Relaxed structures from a DFT study of Li on Zn's site next to interstitial H in InGaZnO4 (P2/m)

They can include metastable forms and reference structures, such as a clean host or a free molecule. Learned potentials proposed many of the starting structures, and made any amorphous part.

A periodic cell (Ga24HIn24LiO96Zn23, charge +1, net moment 1 μB), relaxed in HSE06:
169
Lattice="-9.4983 3.2922 -8.6329 -2.0037 -9.8765 8.6329 -7.7547 6.5843 8.6329" pbc="T T T"
O -11.436 4.907 -5.452
O -8.618 3.28 -5.336
In -7.632 1.657 -4.286
In -10.492 3.305 -4.257
In -10.505 -0.015 -4.227
O -6.646 0.003 -3.312
O -12.41 3.307 -3.291
O -9.549 -1.666 -3.176
O -9.546 1.654 -3.163
Zn -12.443 -0.017 -1.291
Zn -6.69 0.002 -1.323
Ga -3.807 1.645 -1.265
Zn -12.421 3.269 -1.302
Zn -6.688 3.292 -1.323
Zn -12.433 6.585 -1.337
Ga -15.255 8.323 -1.255
Ga -9.553 -1.642 -1.222
Ga -9.54 1.641 -1.21
Ga -9.547 4.942 -1.238
O -10.462 0 -1.058
O -10.472 -3.283 -1.03
O -4.705 -0.009 -1.045
O -10.451 3.293 -1.033
O -7.707 -1.64 -0.925
O -13.464 1.636 -0.929
O -7.694 1.644 -0.924
O -13.435 4.924 -0.922
O -3.68 -1.642 0.841
O -15.329 8.184 0.846
O -9.547 -4.946 0.94
O -9.544 -1.639 0.932
O -9.533 1.635 0.922
O -3.792 1.638 0.931
O -9.541 4.936 0.945
O -15.332 4.997 0.851
O -12.545 -3.315 1.048
O -6.786 -3.283 1.047
O -1.068 -0.064 0.964
O -12.535 -0.011 1.043
O -12.553 3.29 1.045
O -6.785 3.287 1.048
O -12.555 6.59 1.027
O -6.775 0 1.065
Ga -7.703 -4.93 1.243
Ga -13.453 -1.662 1.243
Ga -13.46 4.946 1.225
Zn -10.574 -6.586 1.313
Zn -10.565 -3.292 1.322
Zn -4.8 -3.263 1.311
Ga -7.701 -1.641 1.25
Zn -4.786 -0.02 1.312
Ga -13.451 1.634 1.251
Ga -7.692 1.646 1.262
Zn -10.561 3.282 1.313
Ga -1.922 -1.668 1.422
Zn -10.559 0.002 1.365
Zn -16.342 6.589 1.43
O -7.702 -4.931 3.187
O -13.448 -1.649 3.192
O -7.708 -1.639 3.195
O -13.451 1.64 3.193
O -7.713 1.664 3.216
O -13.491 4.941 3.159
O -7.69 4.946 3.175
O -13.492 8.236 3.167
O -10.604 -3.283 3.311
O -4.845 -3.253 3.303
O -1.946 -1.649 3.279
O -10.594 0.025 3.343
O -4.847 -0.01 3.311
O -16.342 3.308 3.298
O -10.603 3.279 3.302
O -4.874 3.29 3.331
O -10.625 6.609 3.275
O -16.373 6.59 3.356
In -9.633 4.96 4.2
In -6.759 -6.579 4.306
In -9.628 -4.931 4.298
In -3.879 -4.929 4.283
In -12.501 -3.29 4.305
In -6.755 -3.289 4.309
In -15.374 -1.65 4.307
In -9.631 -1.635 4.331
In -12.499 0.003 4.328
In -6.763 0.002 4.301
In -15.381 1.647 4.309
In -3.875 1.646 4.298
In -12.513 3.292 4.294
In -6.787 3.308 4.327
In -15.381 4.933 4.346
In -12.522 6.591 4.28
In -3.898 -1.643 4.386
In -9.626 1.681 4.398
O -8.657 -6.572 5.316
O -2.901 -6.574 5.301
O -14.402 -3.301 5.312
O -8.653 -3.29 5.317
O -2.922 -3.305 5.348
O -14.409 -0.001 5.316
O -8.643 0.011 5.337
O -14.403 3.287 5.32
O -5.819 -8.234 5.424
O -11.547 -4.929 5.448
O -5.801 -4.933 5.429
O -11.56 -1.647 5.45
O -17.31 1.66 5.429
O -8.674 3.379 5.391
O -11.592 4.944 5.39
O -5.82 -1.641 5.453
O -11.562 1.661 5.456
O -5.819 1.653 5.462
H -9.391 4.403 6.536
Zn -2.947 -6.582 7.288
Zn -8.694 -3.294 7.303
Zn -14.428 0.026 7.302
Zn -8.71 0.008 7.319
Zn -14.451 3.297 7.309
Ga -11.594 4.928 7.334
Zn -8.68 6.619 7.282
Ga -5.804 -4.951 7.375
Ga -5.808 -1.68 7.4
Ga -11.553 -1.639 7.395
Ga -5.751 1.541 7.37
Ga -11.544 1.65 7.401
Ga -17.304 1.681 7.371
O -9.687 4.854 7.366
O -6.669 3.28 7.513
O -6.713 -6.592 7.58
O -12.465 -3.292 7.601
O -6.715 -3.314 7.595
O -18.218 0.039 7.585
O -12.467 0.008 7.596
O -6.717 -0.036 7.609
Li -8.672 3.12 7.62
O -12.475 3.296 7.597
O -3.969 -8.236 7.691
O -3.969 -4.954 7.718
O -9.711 -4.941 7.714
O -9.71 -1.652 7.705
O -15.439 -1.63 7.697
O -15.471 1.656 7.704
O -9.731 1.613 7.762
O -5.798 -4.951 9.578
O -5.794 -1.653 9.573
O -11.546 -1.634 9.552
O -11.569 1.664 9.594
O -8.781 3.329 9.638
O -8.789 -3.291 9.675
O -14.563 0.002 9.674
O -8.786 -0.004 9.701
Ga -9.714 1.645 9.839
Ga -3.956 -8.251 9.866
Ga -9.695 -4.938 9.855
Zn -12.569 -3.281 9.916
Ga -15.464 -1.646 9.86
Ga -9.702 -1.647 9.865
Zn -12.576 0.006 9.945
Zn -6.816 -0.003 9.945
Zn -6.814 -6.592 9.967
Zn -6.815 -3.305 9.958
O -9.711 -1.642 11.813
O -9.693 1.681 11.808
O -12.62 0.006 11.935
O -6.864 -3.3 11.954
In -8.765 -3.277 12.936
In -11.64 -1.633 12.933
In -8.761 0.009 12.911
O -10.668 -3.287 13.923
O -7.823 -4.942 14.1

A periodic cell (Ga24HIn24LiO96Zn23), relaxed in HSE06:
169
Lattice="-9.4983 3.2922 -8.6329 -2.0037 -9.8765 8.6329 -7.7547 6.5843 8.6329" pbc="T T T"
O -11.442 4.911 -5.45
O -8.629 3.302 -5.323
In -10.493 -0.018 -4.27
In -7.632 1.65 -4.335
In -10.496 3.306 -4.248
O -6.657 0.002 -3.326
O -12.41 3.309 -3.285
O -9.545 -1.66 -3.185
O -9.544 1.646 -3.175
Zn -12.441 -0.013 -1.302
Zn -6.696 0.001 -1.342
Ga -3.803 1.645 -1.254
Zn -12.444 3.291 -1.294
Zn -6.691 3.288 -1.327
Zn -12.449 6.587 -1.326
Ga -9.551 -1.649 -1.236
Ga -9.54 1.639 -1.225
Ga -9.549 4.944 -1.233
Ga -15.311 8.208 -1.234
O -10.459 -0.005 -1.051
O -10.465 -3.294 -1.034
O -4.711 -0.009 -1.046
O -10.453 3.292 -1.042
O -7.708 -1.641 -0.92
O -13.463 1.636 -0.936
O -7.698 1.64 -0.929
O -13.457 4.938 -0.915
O -3.688 -1.64 0.84
O -9.546 -4.939 0.938
O -9.544 -1.642 0.935
O -9.53 1.635 0.922
O -3.794 1.641 0.925
O -9.538 4.936 0.941
O -15.293 8.242 0.95
O -12.546 -3.314 1.048
O -1.072 -0.064 0.974
O -12.537 -0.011 1.043
O -12.541 3.281 1.035
O -6.785 3.286 1.033
O -15.293 4.924 0.956
O -12.547 6.588 1.045
O -6.785 -3.282 1.052
O -6.778 0.002 1.066
Ga -7.7 -4.932 1.242
Ga -13.454 -1.661 1.243
Ga -7.701 -1.639 1.248
Ga -13.45 1.636 1.249
Ga -13.453 4.936 1.236
Zn -10.57 -6.586 1.319
Zn -10.563 -3.291 1.323
Zn -4.799 -3.266 1.31
Zn -4.789 -0.019 1.312
Ga -7.691 1.648 1.27
Zn -10.559 3.279 1.31
Zn -16.31 6.582 1.293
Ga -1.925 -1.673 1.42
Zn -10.558 0.002 1.355
O -7.701 -4.931 3.19
O -13.452 -1.648 3.19
O -7.706 -1.637 3.196
O -13.454 1.64 3.191
O -7.711 1.671 3.218
O -13.455 4.937 3.179
O -7.686 4.939 3.176
O -13.454 8.241 3.189
O -10.606 -3.282 3.314
O -4.843 -3.257 3.304
O -1.955 -1.64 3.28
O -10.599 0.023 3.337
O -4.84 -0.02 3.305
O -16.354 3.284 3.314
O -10.616 3.278 3.292
O -4.878 3.29 3.332
O -16.373 6.589 3.304
O -10.615 6.607 3.281
In -9.631 4.954 4.201
In -6.755 -6.579 4.32
In -9.629 -4.931 4.307
In -3.874 -4.93 4.288
In -12.506 -3.29 4.307
In -6.754 -3.286 4.308
In -15.386 -1.649 4.317
In -9.63 -1.632 4.329
In -12.503 0.003 4.326
In -6.757 0.009 4.308
In -15.383 1.644 4.322
In -3.886 1.646 4.309
In -12.512 3.291 4.303
In -15.381 4.939 4.294
In -12.514 6.589 4.295
In -3.895 -1.643 4.389
In -9.629 1.684 4.387
In -6.786 3.306 4.393
O -8.662 -6.58 5.312
O -2.901 -6.577 5.313
O -14.4 -3.298 5.316
O -8.653 -3.289 5.318
O -2.908 -3.306 5.339
O -14.406 -0.003 5.322
O -8.648 0.011 5.332
O -14.409 3.295 5.316
O -5.807 -8.235 5.437
O -5.799 -4.929 5.432
O -11.56 -1.646 5.447
O -17.313 1.648 5.443
O -5.805 1.637 5.443
O -8.711 3.38 5.371
O -11.588 4.943 5.402
O -11.552 -4.922 5.454
O -5.821 -1.641 5.452
O -11.566 1.657 5.455
H -9.398 4.379 6.552
Zn -2.944 -6.588 7.298
Zn -8.693 -3.29 7.307
Zn -14.447 0.002 7.312
Zn -8.697 0.017 7.32
Zn -14.455 3.294 7.301
Ga -11.591 4.925 7.343
Zn -8.667 6.603 7.288
Ga -5.805 -4.942 7.381
Ga -11.554 -1.637 7.394
Ga -5.811 -1.647 7.404
Ga -17.307 1.645 7.385
Ga -11.54 1.647 7.402
Ga -5.804 1.651 7.395
O -9.687 4.85 7.375
O -6.712 -6.588 7.572
O -12.468 -3.289 7.604
O -6.713 -3.3 7.591
O -18.213 -0.002 7.597
O -12.47 0.005 7.593
O -6.712 0 7.603
Li -8.574 3.106 7.595
O -12.478 3.292 7.596
O -6.676 3.279 7.618
O -3.962 -8.244 7.698
O -3.966 -4.953 7.715
O -9.711 -4.939 7.707
O -15.465 -1.642 7.708
O -9.71 -1.647 7.702
O -15.468 1.652 7.707
O -9.727 1.618 7.758
O -5.799 -4.952 9.57
O -5.791 -1.658 9.562
O -11.542 -1.635 9.557
O -11.568 1.661 9.592
O -8.79 -3.292 9.672
O -14.548 0.007 9.676
O -8.787 -0.006 9.703
O -8.806 3.324 9.667
Ga -9.71 1.649 9.834
Ga -3.957 -8.255 9.87
Ga -9.692 -4.941 9.865
Zn -12.57 -3.281 9.922
Ga -15.456 -1.64 9.872
Ga -9.7 -1.645 9.872
Zn -6.818 -6.591 9.98
Zn -6.813 -3.302 9.958
Zn -12.57 0.006 9.953
Zn -6.813 -0.009 9.956
O -9.708 -1.648 11.82
O -9.7 1.663 11.813
O -6.857 -3.293 11.946
O -12.614 0.004 11.944
In -8.757 -3.289 12.945
In -11.634 -1.639 12.941
In -8.761 0.002 12.928
O -10.664 -3.289 13.927
O -7.808 -4.927 14.083

A periodic cell (Ga24HIn24LiO96Zn23, charge +1, net moment 1 μB), relaxed in DD-r2SCAN (24.7% exact exchange):
169
Lattice="-9.4467 3.2725 -8.5453 -1.9887 -9.8174 8.5453 -7.7065 6.545 8.5453" pbc="T T T"
O -11.371 4.877 -5.405
O -8.57 3.258 -5.288
In -10.447 -0.014 -4.184
In -7.589 1.648 -4.239
In -10.434 3.284 -4.219
O -6.607 0.004 -3.273
O -12.34 3.288 -3.259
O -9.498 -1.657 -3.141
O -9.494 1.646 -3.128
Zn -12.37 -0.017 -1.274
Zn -6.65 0.003 -1.3
Zn -12.347 3.249 -1.286
Zn -6.649 3.274 -1.304
Zn -12.36 6.546 -1.321
Ga -9.501 -1.631 -1.205
Ga -9.488 1.633 -1.194
Ga -3.788 1.636 -1.247
Ga -9.495 4.914 -1.224
Ga -15.166 8.281 -1.244
O -10.413 -3.262 -1.016
O -10.402 0.001 -1.047
O -4.678 -0.008 -1.033
O -10.391 3.276 -1.022
O -7.666 -1.63 -0.919
O -13.389 1.628 -0.924
O -7.653 1.636 -0.919
O -13.357 4.895 -0.92
O -3.655 -1.633 0.828
O -15.242 4.972 0.832
O -15.241 8.13 0.828
O -9.491 -4.917 0.928
O -9.487 -1.628 0.921
O -1.06 -0.063 0.945
O -9.477 1.627 0.91
O -3.768 1.628 0.919
O -9.486 4.909 0.935
O -12.473 -3.294 1.031
O -6.746 -3.263 1.029
O -12.463 -0.01 1.026
O -6.735 0.001 1.045
O -12.482 3.272 1.029
O -6.747 3.269 1.031
O -12.485 6.55 1.011
Ga -7.656 -4.9 1.221
Ga -13.374 -1.652 1.221
Ga -7.654 -1.631 1.228
Ga -13.371 1.625 1.229
Ga -7.646 1.637 1.239
Ga -13.383 4.917 1.205
Zn -10.512 -6.549 1.288
Zn -10.506 -3.272 1.296
Zn -4.772 -3.242 1.285
Zn -10.499 0.003 1.34
Zn -4.758 -0.021 1.287
Zn -10.503 3.264 1.29
Ga -1.905 -1.662 1.391
Zn -16.247 6.548 1.417
O -7.655 -4.902 3.148
O -13.414 4.912 3.123
O -7.644 4.918 3.136
O -13.416 8.187 3.129
O -13.368 -1.638 3.152
O -7.661 -1.63 3.155
O -1.932 -1.64 3.237
O -13.372 1.631 3.154
O -7.668 1.654 3.175
O -10.564 6.571 3.236
O -10.541 -3.263 3.27
O -4.816 -3.233 3.261
O -10.531 0.026 3.303
O -4.817 -0.011 3.269
O -16.245 3.291 3.258
O -10.541 3.259 3.262
O -4.845 3.27 3.287
O -16.276 6.551 3.326
In -9.571 -4.901 4.249
In -3.856 -4.9 4.234
In -3.852 1.636 4.248
In -12.439 3.272 4.246
In -9.576 4.93 4.153
In -12.448 6.552 4.235
In -6.719 -6.539 4.259
In -12.427 -3.271 4.257
In -6.714 -3.269 4.262
In -15.285 -1.639 4.258
In -9.573 -1.625 4.283
In -3.872 -1.633 4.336
In -12.426 0.003 4.28
In -6.721 0.001 4.252
In -15.291 1.638 4.26
In -6.746 3.288 4.274
In -15.291 4.904 4.307
In -9.568 1.671 4.353
O -2.882 -6.534 5.247
O -8.605 -6.53 5.264
O -14.318 -3.281 5.256
O -8.601 -3.271 5.263
O -2.905 -3.286 5.294
O -14.325 -0.001 5.262
O -8.59 0.01 5.281
O -14.316 3.266 5.269
O -8.62 3.358 5.338
O -11.519 4.915 5.337
O -5.785 -8.183 5.369
O -11.479 -4.899 5.391
O -5.765 -4.904 5.373
O -11.493 -1.637 5.393
O -5.785 -1.631 5.396
O -5.784 1.644 5.404
O -17.209 1.652 5.373
O -11.497 1.652 5.4
H -9.33 4.384 6.475
Zn -2.927 -6.542 7.218
Zn -8.64 -3.274 7.233
Zn -14.339 0.027 7.232
Zn -8.654 0.006 7.248
Zn -14.362 3.277 7.241
Zn -8.627 6.581 7.216
Ga -5.77 -4.921 7.304
Ga -5.774 -1.671 7.326
Ga -11.486 -1.628 7.322
Ga -5.714 1.526 7.296
Ga -11.478 1.641 7.328
Ga -17.203 1.674 7.299
O -9.629 4.829 7.3
Ga -11.524 4.899 7.265
O -6.629 3.262 7.421
O -6.672 -6.551 7.505
O -12.39 -3.272 7.523
O -6.675 -3.294 7.518
O -18.11 0.042 7.507
O -12.392 0.009 7.52
O -6.675 -0.038 7.53
Li -8.62 3.095 7.509
O -12.4 3.277 7.521
O -3.945 -8.184 7.609
O -9.656 -4.91 7.632
O -3.945 -4.924 7.635
O -15.347 -1.619 7.613
O -9.653 -1.642 7.622
O -15.38 1.646 7.622
O -9.674 1.602 7.673
O -5.76 -4.92 9.478
O -11.474 -1.624 9.453
O -5.756 -1.642 9.473
O -11.494 1.654 9.493
O -8.72 3.306 9.532
O -8.735 -3.27 9.57
O -14.477 0.001 9.569
O -8.731 -0.002 9.595
Ga -9.634 -4.907 9.746
Ga -9.649 1.638 9.73
Ga -3.927 -8.201 9.756
Zn -12.496 -3.26 9.806
Zn -6.774 -3.284 9.846
Ga -15.372 -1.636 9.752
Ga -9.641 -1.635 9.757
Zn -12.501 0.007 9.832
Zn -6.772 0 9.834
Zn -6.773 -6.552 9.852
O -9.651 -1.632 11.688
O -9.63 1.673 11.682
O -6.821 -3.279 11.824
O -12.543 0.005 11.806
In -8.71 -3.258 12.803
In -11.568 -1.624 12.8
In -8.705 0.01 12.775
O -10.603 -3.269 13.784
O -7.773 -4.912 13.954

A periodic cell (Ga24HIn24LiO96Zn23), relaxed in DD-r2SCAN (24.7% exact exchange):
169
Lattice="-9.4467 3.2725 -8.5453 -1.9887 -9.8174 8.5453 -7.7065 6.545 8.5453" pbc="T T T"
O -11.378 4.881 -5.401
O -8.583 3.282 -5.277
In -7.59 1.64 -4.296
In -10.434 -0.017 -4.234
In -10.438 3.285 -4.209
O -6.621 0.002 -3.292
O -12.34 3.29 -3.251
O -9.491 -1.65 -3.153
O -9.49 1.635 -3.144
Zn -12.368 -0.013 -1.285
Zn -6.658 0.002 -1.323
Zn -12.37 3.271 -1.276
Zn -6.653 3.269 -1.309
Zn -12.377 6.548 -1.308
Ga -9.499 -1.639 -1.222
Ga -9.488 1.63 -1.211
Ga -3.786 1.636 -1.237
Ga -9.497 4.915 -1.219
Ga -15.225 8.161 -1.218
O -10.406 -3.274 -1.023
O -10.399 -0.004 -1.04
O -4.686 -0.007 -1.035
O -10.393 3.273 -1.032
O -7.666 -1.63 -0.914
O -13.387 1.626 -0.931
O -7.656 1.631 -0.923
O -13.381 4.908 -0.911
O -3.667 -1.629 0.828
O -9.489 -4.909 0.926
O -9.488 -1.631 0.923
O -9.474 1.627 0.911
O -3.772 1.632 0.914
O -15.203 4.894 0.944
O -9.483 4.906 0.932
O -15.204 8.193 0.937
O -12.474 -3.294 1.03
O -6.746 -3.262 1.034
O -1.067 -0.062 0.956
O -12.464 -0.01 1.026
O -6.739 0.003 1.049
O -12.468 3.262 1.019
O -6.747 3.267 1.016
O -12.475 6.549 1.028
Ga -7.653 -4.902 1.221
Ga -13.375 -1.65 1.221
Ga -7.655 -1.629 1.226
Ga -13.371 1.626 1.227
Ga -7.646 1.639 1.249
Ga -13.373 4.907 1.215
Zn -10.511 -6.545 1.293
Zn -10.504 -3.271 1.298
Zn -4.773 -3.245 1.286
Zn -10.498 0.003 1.33
Zn -4.764 -0.019 1.288
Zn -10.499 3.259 1.287
Zn -16.22 6.542 1.265
Ga -1.911 -1.665 1.389
O -13.374 4.907 3.142
O -7.64 4.907 3.141
O -7.655 -4.902 3.151
O -13.374 -1.638 3.151
O -7.661 -1.628 3.156
O -1.944 -1.629 3.238
O -13.376 1.631 3.153
O -7.666 1.662 3.181
O -10.554 6.568 3.243
O -13.375 8.192 3.151
O -10.544 -3.262 3.272
O -4.814 -3.237 3.263
O -10.536 0.024 3.297
O -4.811 -0.021 3.264
O -16.259 3.264 3.273
O -10.552 3.257 3.255
O -4.85 3.27 3.292
O -16.277 6.55 3.262
In -3.85 -4.901 4.24
In -15.291 4.91 4.246
In -9.575 4.924 4.156
In -12.44 6.55 4.249
In -6.715 -6.54 4.273
In -9.572 -4.901 4.259
In -12.433 -3.27 4.26
In -6.713 -3.266 4.261
In -15.296 -1.639 4.27
In -9.573 -1.623 4.281
In -3.87 -1.633 4.342
In -12.43 0.003 4.278
In -6.716 0.008 4.26
In -15.293 1.634 4.275
In -3.863 1.636 4.261
In -9.571 1.672 4.343
In -12.438 3.271 4.258
In -6.744 3.285 4.348
O -8.612 -6.541 5.258
O -2.883 -6.538 5.259
O -14.316 -3.279 5.262
O -8.601 -3.27 5.264
O -2.889 -3.287 5.285
O -14.321 -0.003 5.269
O -8.595 0.008 5.278
O -14.324 3.276 5.263
O -8.657 3.357 5.323
O -11.515 4.914 5.35
O -5.773 -8.185 5.382
O -11.484 -4.892 5.397
O -5.764 -4.899 5.377
O -11.493 -1.637 5.391
O -5.786 -1.632 5.396
O -17.213 1.639 5.388
O -11.5 1.647 5.399
O -5.769 1.625 5.388
H -9.34 4.359 6.496
Zn -2.923 -6.548 7.23
Zn -8.639 -3.271 7.237
Zn -14.36 0.002 7.243
Zn -14.368 3.275 7.232
Zn -8.614 6.565 7.223
Ga -5.771 -4.912 7.309
Ga -11.487 -1.628 7.321
Ga -5.777 -1.638 7.331
Zn -8.642 0.014 7.251
Ga -17.207 1.636 7.314
Ga -11.474 1.638 7.329
Ga -5.769 1.639 7.322
O -9.63 4.826 7.313
Ga -11.523 4.897 7.275
O -6.672 -6.547 7.497
O -12.393 -3.269 7.526
O -6.673 -3.28 7.515
O -18.105 -0.001 7.52
O -12.396 0.005 7.517
O -6.67 -0.001 7.527
Li -8.52 3.08 7.485
O -12.404 3.273 7.519
O -6.634 3.259 7.539
O -3.94 -8.193 7.616
O -9.655 -4.909 7.626
O -3.942 -4.922 7.633
O -15.375 -1.632 7.626
O -9.653 -1.638 7.62
O -15.378 1.643 7.625
O -9.67 1.607 7.669
O -5.762 -4.922 9.47
O -11.471 -1.626 9.459
O -5.753 -1.649 9.463
O -11.495 1.652 9.491
O -8.737 -3.272 9.569
O -14.461 0.007 9.571
O -8.734 -0.006 9.597
O -8.751 3.301 9.565
Ga -9.647 1.641 9.726
Ga -3.93 -8.204 9.761
Ga -9.632 -4.912 9.759
Zn -12.496 -3.261 9.812
Zn -6.773 -3.282 9.846
Ga -15.362 -1.63 9.763
Ga -9.639 -1.635 9.764
Zn -12.495 0.007 9.84
Zn -6.772 -0.01 9.843
Zn -6.778 -6.551 9.867
O -9.648 -1.639 11.695
O -9.639 1.652 11.686
O -6.814 -3.273 11.819
O -12.537 0.004 11.816
In -8.703 -3.27 12.812
In -11.563 -1.629 12.808
In -8.706 0.001 12.794
O -10.6 -3.272 13.789
O -7.758 -4.896 13.941

A periodic cell (Ga24HIn24LiO96Zn23), relaxed in r2SCAN:
169
Lattice="-9.5138 3.2959 -8.5977 -2.0024 -9.8877 8.5977 -7.7605 6.5918 8.5977" pbc="T T T"
O -11.459 4.915 -5.438
O -8.645 3.306 -5.316
In -10.508 -0.017 -4.257
In -7.644 1.651 -4.323
In -10.512 3.309 -4.234
O -6.668 0.002 -3.305
O -12.428 3.314 -3.264
O -9.558 -1.663 -3.168
O -9.556 1.647 -3.159
Zn -12.456 -0.013 -1.289
Zn -6.704 0.002 -1.328
Zn -12.458 3.294 -1.281
Zn -6.7 3.292 -1.314
Zn -12.464 6.595 -1.314
Ga -9.567 -1.651 -1.224
Ga -9.555 1.641 -1.215
Ga -3.814 1.647 -1.24
Ga -9.565 4.95 -1.222
Ga -15.333 8.218 -1.221
O -10.484 -3.297 -1.023
O -10.478 -0.004 -1.041
O -4.724 -0.009 -1.035
O -10.472 3.296 -1.033
O -7.717 -1.641 -0.917
O -13.48 1.638 -0.934
O -7.706 1.642 -0.924
O -13.472 4.944 -0.914
O -3.691 -1.641 0.832
O -9.559 -4.945 0.928
O -9.558 -1.643 0.926
O -9.544 1.637 0.914
O -3.802 1.644 0.916
O -15.313 4.929 0.946
O -9.552 4.942 0.935
O -15.314 8.251 0.94
O -12.557 -3.318 1.032
O -6.788 -3.285 1.035
O -1.07 -0.067 0.954
O -12.547 -0.011 1.027
O -12.552 3.285 1.019
O -6.788 3.291 1.016
O -12.558 6.596 1.029
O -6.781 0.003 1.052
Ga -7.706 -4.937 1.224
Ga -13.468 -1.663 1.225
Ga -7.708 -1.641 1.23
Ga -13.465 1.637 1.23
Ga -13.466 4.942 1.219
Zn -10.586 -6.593 1.298
Zn -10.578 -3.295 1.302
Zn -4.805 -3.267 1.291
Zn -10.572 0.003 1.335
Zn -4.796 -0.021 1.293
Ga -7.698 1.65 1.251
Zn -10.573 3.282 1.291
Zn -16.334 6.589 1.273
Ga -1.921 -1.679 1.398
O -7.709 -4.937 3.167
O -13.469 -1.649 3.167
O -7.716 -1.64 3.172
O -13.471 1.642 3.169
O -7.721 1.674 3.197
O -13.47 4.942 3.158
O -7.693 4.943 3.156
O -13.47 8.251 3.167
O -10.618 -3.285 3.285
O -4.848 -3.26 3.276
O -1.957 -1.641 3.259
O -10.61 0.025 3.31
O -4.844 -0.021 3.277
O -16.373 3.287 3.287
O -10.627 3.28 3.266
O -4.885 3.294 3.305
O -16.392 6.596 3.276
O -10.628 6.617 3.254
In -9.643 4.959 4.177
In -6.763 -6.587 4.3
In -9.64 -4.936 4.285
In -3.878 -4.936 4.267
In -12.521 -3.294 4.285
In -6.76 -3.289 4.287
In -15.404 -1.651 4.296
In -9.641 -1.634 4.308
In -12.517 0.003 4.305
In -6.763 0.009 4.285
In -15.401 1.646 4.302
In -3.89 1.648 4.287
In -12.527 3.295 4.283
In -15.399 4.945 4.274
In -12.528 6.597 4.275
In -3.897 -1.645 4.369
In -9.639 1.684 4.368
In -6.792 3.309 4.375
O -8.673 -6.588 5.298
O -2.904 -6.584 5.299
O -14.417 -3.303 5.301
O -8.662 -3.293 5.303
O -2.91 -3.311 5.325
O -14.422 -0.003 5.308
O -8.656 0.009 5.317
O -14.425 3.3 5.302
O -5.813 -8.244 5.419
O -11.564 -4.926 5.433
O -5.804 -4.934 5.413
O -11.573 -1.649 5.427
O -5.828 -1.643 5.433
O -5.809 1.637 5.424
O -17.333 1.65 5.425
O -11.581 1.659 5.436
O -8.719 3.383 5.362
O -11.597 4.949 5.383
H -9.405 4.392 6.526
Zn -2.944 -6.595 7.278
Zn -8.7 -3.294 7.284
Zn -14.461 0.003 7.29
Zn -8.705 0.015 7.298
Zn -14.468 3.299 7.28
Ga -11.602 4.932 7.321
Zn -8.677 6.611 7.269
Ga -5.813 -4.947 7.359
Ga -11.568 -1.639 7.37
Ga -5.819 -1.649 7.379
Ga -17.329 1.647 7.363
Ga -11.555 1.649 7.379
Ga -5.81 1.652 7.372
O -9.694 4.859 7.357
O -6.725 -6.594 7.548
Li -8.582 3.108 7.534
O -12.486 -3.292 7.578
O -6.725 -3.303 7.566
O -18.238 -0.002 7.572
O -12.488 0.005 7.568
O -6.723 0 7.578
O -12.496 3.297 7.572
O -6.687 3.283 7.587
O -3.964 -8.251 7.667
O -3.967 -4.958 7.683
O -9.719 -4.944 7.674
O -15.479 -1.643 7.675
O -9.718 -1.649 7.669
O -9.735 1.62 7.716
O -15.483 1.655 7.675
O -5.805 -4.957 9.525
O -5.797 -1.66 9.519
O -11.554 -1.637 9.514
O -11.579 1.663 9.546
O -8.792 -3.295 9.622
O -14.557 0.007 9.625
O -8.808 3.325 9.618
O -8.79 -0.005 9.652
Ga -3.956 -8.265 9.816
Ga -9.697 -4.946 9.814
Ga -15.469 -1.641 9.819
Ga -9.706 -1.646 9.82
Ga -9.715 1.652 9.785
Zn -6.825 -6.598 9.925
Zn -12.583 -3.284 9.868
Zn -6.82 -3.305 9.904
Zn -12.582 0.007 9.898
Zn -6.819 -0.009 9.901
O -9.716 -1.65 11.763
O -9.708 1.664 11.756
O -6.861 -3.296 11.884
O -12.625 0.004 11.882
In -8.764 -3.293 12.891
In -11.644 -1.641 12.887
In -8.766 0.001 12.873
O -10.674 -3.296 13.879
O -7.812 -4.931 14.029
